Relaxed surfaces of WRu3 (P-6m2)

Miller indices refer to the conventional cell with roughly a = 2.8 Å, c = 8.8 Å. A slab's termination, or an adsorbate's site, needn't be the most stable one. Unless it was free, the lattice is the bulk crystal's, which may come from another functional.

A (0001) slab with N added as an adsorbate (NRu21W7), relaxed in RPBE with the first 14 atoms held:
29
Lattice="-1.3842 7.1924 0 -6.9209 2.3975 0 0 0 21.3917" pbc="T T F"
Ru -2.768 1.598 6.284
Ru -6.921 3.996 6.284
Ru -4.153 3.996 6.284
Ru -1.384 3.996 6.284
Ru -5.537 6.393 6.284
Ru -2.768 6.393 6.284
Ru -6.921 8.791 6.284
W 0 0 8.371
W -4.153 2.397 8.371
W -1.384 2.397 8.371
W -5.537 4.795 8.371
W -2.768 4.795 8.371
W -6.921 7.192 8.371
W -4.153 7.192 8.371
Ru -2.768 6.393 10.619
Ru -2.76 1.601 10.697
Ru -6.938 3.99 10.713
Ru -4.159 4.002 10.697
Ru -1.381 4.013 10.713
Ru -5.524 6.381 10.713
Ru -6.923 8.782 10.697
Ru -4.153 2.397 12.745
Ru -1.379 2.493 12.748
Ru -5.622 4.751 12.748
Ru -6.84 7.14 12.748
Ru -6.848 2.42 12.796
Ru -2.785 4.72 12.797
Ru -4.209 7.244 12.796
N -2.768 6.393 13.763

A (0001) slab with N added as an adsorbate (NRu21W7), relaxed in RPBE with the first 14 atoms held:
29
Lattice="-1.3842 7.1924 0 -6.9209 2.3975 0 0 0 21.3917" pbc="T T F"
Ru 0 0 6.211
Ru -4.153 2.397 6.211
Ru -1.384 2.397 6.211
Ru -5.537 4.795 6.211
Ru -2.768 4.795 6.211
Ru -6.921 7.192 6.211
Ru -4.153 7.192 6.211
Ru -2.768 1.598 8.269
Ru -6.921 3.996 8.269
Ru -4.153 3.996 8.269
Ru -1.384 3.996 8.269
Ru -5.537 6.393 8.269
Ru -2.768 6.393 8.269
Ru -6.921 8.791 8.269
W -0.007 0.005 10.574
W -4.153 2.397 10.621
W -1.382 2.408 10.567
W -5.546 4.792 10.567
W -2.761 4.798 10.573
W -6.913 7.186 10.567
W -4.153 7.185 10.574
Ru -6.991 4.034 12.66
Ru -1.316 4.038 12.66
Ru -5.534 6.314 12.661
Ru -2.769 6.394 12.666
Ru -2.72 1.549 12.76
Ru -4.133 4.063 12.76
Ru -6.988 8.775 12.76
N -4.152 2.398 13.726

A (0001) slab with O added as an adsorbate (ORu21W7), relaxed in RPBE with the first 14 atoms held:
29
Lattice="-1.3842 7.1924 0 -6.9209 2.3975 0 0 0 21.3917" pbc="T T F"
Ru -2.768 1.598 6.284
Ru -6.921 3.996 6.284
Ru -4.153 3.996 6.284
Ru -1.384 3.996 6.284
Ru -5.537 6.393 6.284
Ru -2.768 6.393 6.284
Ru -6.921 8.791 6.284
W 0 0 8.371
W -4.153 2.397 8.371
W -1.384 2.397 8.371
W -5.537 4.795 8.371
W -2.768 4.795 8.371
W -6.921 7.192 8.371
W -4.153 7.192 8.371
Ru -2.768 6.394 10.613
Ru -2.763 1.591 10.7
Ru -6.937 3.982 10.711
Ru -4.148 4.004 10.699
Ru -1.387 4.017 10.71
Ru -5.516 6.386 10.71
Ru -6.93 8.791 10.699
Ru -4.152 2.398 12.749
Ru -1.384 2.493 12.741
Ru -5.618 4.748 12.741
Ru -6.838 7.145 12.741
Ru -6.84 2.432 12.798
Ru -2.777 4.709 12.798
Ru -4.222 7.244 12.798
O -2.768 6.394 13.892

A (0001) slab with O added as an adsorbate (ORu21W7), relaxed in RPBE with the first 14 atoms held:
29
Lattice="-1.3842 7.1924 0 -6.9209 2.3975 0 0 0 21.3917" pbc="T T F"
Ru 0 0 6.211
Ru -4.153 2.397 6.211
Ru -1.384 2.397 6.211
Ru -5.537 4.795 6.211
Ru -2.768 4.795 6.211
Ru -6.921 7.192 6.211
Ru -4.153 7.192 6.211
Ru -2.768 1.598 8.269
Ru -6.921 3.996 8.269
Ru -4.153 3.996 8.269
Ru -1.384 3.996 8.269
Ru -5.537 6.393 8.269
Ru -2.768 6.393 8.269
Ru -6.921 8.791 8.269
W -0.003 0.001 10.571
W -4.152 2.397 10.622
W -1.386 2.407 10.576
W -5.545 4.788 10.575
W -2.766 4.797 10.571
W -6.912 7.188 10.575
W -4.152 7.189 10.571
Ru -2.769 6.393 12.647
Ru -7 4.031 12.66
Ru -1.314 4.046 12.66
Ru -5.528 6.307 12.66
Ru -2.709 1.543 12.756
Ru -4.135 4.074 12.756
Ru -6.998 8.767 12.756
O -4.153 2.398 13.837

A (0001) slab with O added as an adsorbate (ORu12W4), relaxed in RPBE with the first 8 atoms held:
17
Lattice="5.5367 0 0 -2.7684 4.795 0 0 0 21.3917" pbc="T T F"
Ru 0 1.598 6.284
Ru 2.768 1.598 6.284
Ru -1.384 3.996 6.284
Ru 1.384 3.996 6.284
W 0 0 8.371
W 2.768 0 8.371
W -1.384 2.397 8.371
W 1.384 2.397 8.371
Ru -1.383 3.997 10.611
Ru -0.007 1.594 10.729
Ru 2.778 1.594 10.729
Ru 1.385 4.007 10.729
Ru 1.385 2.398 12.723
Ru 2.864 0.055 12.807
Ru 5.444 0.055 12.806
Ru 4.154 2.29 12.806
O -1.383 3.996 13.91

A (0001) slab with O added as an adsorbate (ORu12W4), relaxed in RPBE with the first 8 atoms held:
17
Lattice="5.5367 0 0 -2.7684 4.795 0 0 0 21.3917" pbc="T T F"
Ru 0 0 6.211
Ru 2.768 0 6.211
Ru -1.384 2.397 6.211
Ru 1.384 2.397 6.211
Ru 0 1.598 8.269
Ru 2.768 1.598 8.269
Ru -1.384 3.996 8.269
Ru 1.384 3.996 8.269
W 2.768 0.005 10.569
W 5.536 0 10.62
W 1.388 2.394 10.569
W 4.147 2.394 10.569
Ru 2.767 1.598 12.646
Ru -0.001 1.693 12.725
Ru -1.302 3.948 12.725
Ru 1.301 3.948 12.725
O 5.536 0 13.829

A (0001) slab with CO2H added as an adsorbate (CHO2Ru21W7), relaxed in RPBE with the first 14 atoms held:
32
Lattice="-1.3842 7.1924 0 -6.9209 2.3975 0 0 0 21.3917" pbc="T T F"
Ru -2.768 1.598 6.284
Ru -6.921 3.996 6.284
Ru -4.153 3.996 6.284
Ru -1.384 3.996 6.284
Ru -5.537 6.393 6.284
Ru -2.768 6.393 6.284
Ru -6.921 8.791 6.284
W 0 0 8.371
W -4.153 2.397 8.371
W -1.384 2.397 8.371
W -5.537 4.795 8.371
W -2.768 4.795 8.371
W -6.921 7.192 8.371
W -4.153 7.192 8.371
Ru -2.768 1.594 10.691
Ru -6.919 3.99 10.697
Ru -4.148 3.997 10.701
Ru -1.385 3.992 10.709
Ru -5.531 6.393 10.675
Ru -2.758 6.392 10.672
Ru -6.909 8.796 10.699
Ru -6.917 2.397 12.732
Ru -1.347 2.395 12.729
Ru -5.553 4.815 12.735
Ru -2.76 4.836 12.731
Ru -6.958 7.161 12.73
Ru -4.163 2.4 12.771
Ru -4.157 7.207 12.825
C -4.558 7.938 14.713
O -3.792 1.846 14.861
H -3.746 6.51 15.635
O -4.213 7.334 15.874

A (0001) slab with CO2H added as an adsorbate (CHO2Ru21W7), relaxed in RPBE with the first 14 atoms held:
32
Lattice="-1.3842 7.1924 0 -6.9209 2.3975 0 0 0 21.3917" pbc="T T F"
Ru -2.768 1.598 6.284
Ru -6.921 3.996 6.284
Ru -4.153 3.996 6.284
Ru -1.384 3.996 6.284
Ru -5.537 6.393 6.284
Ru -2.768 6.393 6.284
Ru -6.921 8.791 6.284
W 0 0 8.371
W -4.153 2.397 8.371
W -1.384 2.397 8.371
W -5.537 4.795 8.371
W -2.768 4.795 8.371
W -6.921 7.192 8.371
W -4.153 7.192 8.371
Ru -6.918 8.781 10.649
Ru -2.768 1.589 10.702
Ru -6.921 3.99 10.679
Ru -4.161 3.987 10.697
Ru -1.382 3.999 10.71
Ru -5.534 6.395 10.722
Ru -2.761 6.393 10.691
Ru -4.158 2.422 12.731
Ru -1.391 2.44 12.727
Ru -5.575 4.773 12.74
Ru -2.761 4.753 12.722
Ru -6.935 7.18 12.737
Ru -4.139 7.197 12.768
Ru -1.39 7.169 12.825
C -2.2 7.146 14.713
O -3.467 7.138 14.879
O -1.446 7.149 15.84
H -2.068 7.142 16.602

A (0001) slab with CO2H added as an adsorbate (CHO2Ru21W7), relaxed in RPBE with the first 14 atoms held:
32
Lattice="-1.3842 7.1924 0 -6.9209 2.3975 0 0 0 21.3917" pbc="T T F"
Ru -2.768 1.598 6.284
Ru -6.921 3.996 6.284
Ru -4.153 3.996 6.284
Ru -1.384 3.996 6.284
Ru -5.537 6.393 6.284
Ru -2.768 6.393 6.284
Ru -6.921 8.791 6.284
W 0 0 8.371
W -4.153 2.397 8.371
W -1.384 2.397 8.371
W -5.537 4.795 8.371
W -2.768 4.795 8.371
W -6.921 7.192 8.371
W -4.153 7.192 8.371
Ru -2.758 1.611 10.699
Ru -6.933 3.992 10.711
Ru -4.147 3.998 10.69
Ru -1.383 3.994 10.687
Ru -5.537 6.393 10.696
Ru -2.756 6.398 10.702
Ru -6.923 8.795 10.714
Ru -4.139 2.384 12.73
Ru -5.485 4.821 12.715
Ru -2.81 4.808 12.729
Ru -6.888 7.193 12.726
Ru -4.206 7.159 12.72
Ru -6.921 2.413 12.779
Ru -1.376 2.408 12.784
O -0.115 0.217 14.926
O -1.262 2.196 14.932
C -0.693 1.203 15.487
H -0.699 1.196 16.594

A (0001) slab with CO2H added as an adsorbate (CHO2Ru21W7), relaxed in RPBE with the first 14 atoms held:
32
Lattice="-1.3842 7.1924 0 -6.9209 2.3975 0 0 0 21.3917" pbc="T T F"
Ru 0 0 6.211
Ru -4.153 2.397 6.211
Ru -1.384 2.397 6.211
Ru -5.537 4.795 6.211
Ru -2.768 4.795 6.211
Ru -6.921 7.192 6.211
Ru -4.153 7.192 6.211
Ru -2.768 1.598 8.269
Ru -6.921 3.996 8.269
Ru -4.153 3.996 8.269
Ru -1.384 3.996 8.269
Ru -5.537 6.393 8.269
Ru -2.768 6.393 8.269
Ru -6.921 8.791 8.269
W -4.14 2.404 10.621
W -1.387 2.393 10.59
W -5.532 4.792 10.575
W -2.776 4.794 10.59
W -6.922 7.193 10.563
W -4.151 7.203 10.583
W -8.304 9.587 10.577
Ru -2.775 1.605 12.725
Ru -6.92 3.995 12.659
Ru -4.151 3.988 12.725
Ru -1.368 4.005 12.656
Ru -5.546 6.393 12.651
Ru -2.765 6.391 12.658
Ru -6.941 8.775 12.659
O -2.925 1.787 14.929
O -4.078 3.764 14.928
C -3.488 2.783 15.484
H -3.465 2.798 16.595

A (0001) slab with N added as an adsorbate (NRu12W4), relaxed in RPBE with the first 8 atoms held:
17
Lattice="5.5367 0 0 -2.7684 4.795 0 0 0 21.3917" pbc="T T F"
Ru 0 1.598 6.284
Ru 2.768 1.598 6.284
Ru -1.384 3.996 6.284
Ru 1.384 3.996 6.284
W 0 0 8.371
W 2.768 0 8.371
W -1.384 2.397 8.371
W 1.384 2.397 8.371
Ru -1.384 3.996 10.6
Ru 0.003 1.6 10.725
Ru 2.765 1.6 10.725
Ru 1.384 3.992 10.725
Ru 1.384 2.397 12.744
Ru 2.836 0.039 12.803
Ru 5.469 0.039 12.802
Ru 4.152 2.319 12.802
N -1.384 3.996 13.801

A (0001) slab with N added as an adsorbate (NRu12W4), relaxed in RPBE with the first 8 atoms held:
17
Lattice="5.5367 0 0 -2.7684 4.795 0 0 0 21.3917" pbc="T T F"
Ru 0 0 6.211
Ru 2.768 0 6.211
Ru -1.384 2.397 6.211
Ru 1.384 2.397 6.211
Ru 0 1.598 8.269
Ru 2.768 1.598 8.269
Ru -1.384 3.996 8.269
Ru 1.384 3.996 8.269
W 2.768 0.012 10.55
W 1.394 2.392 10.55
W 4.142 2.392 10.549
W 0 0 10.608
Ru 2.768 1.598 12.63
Ru 0 1.663 12.733
Ru -1.329 3.963 12.733
Ru 1.328 3.964 12.733
N 0 0 13.718
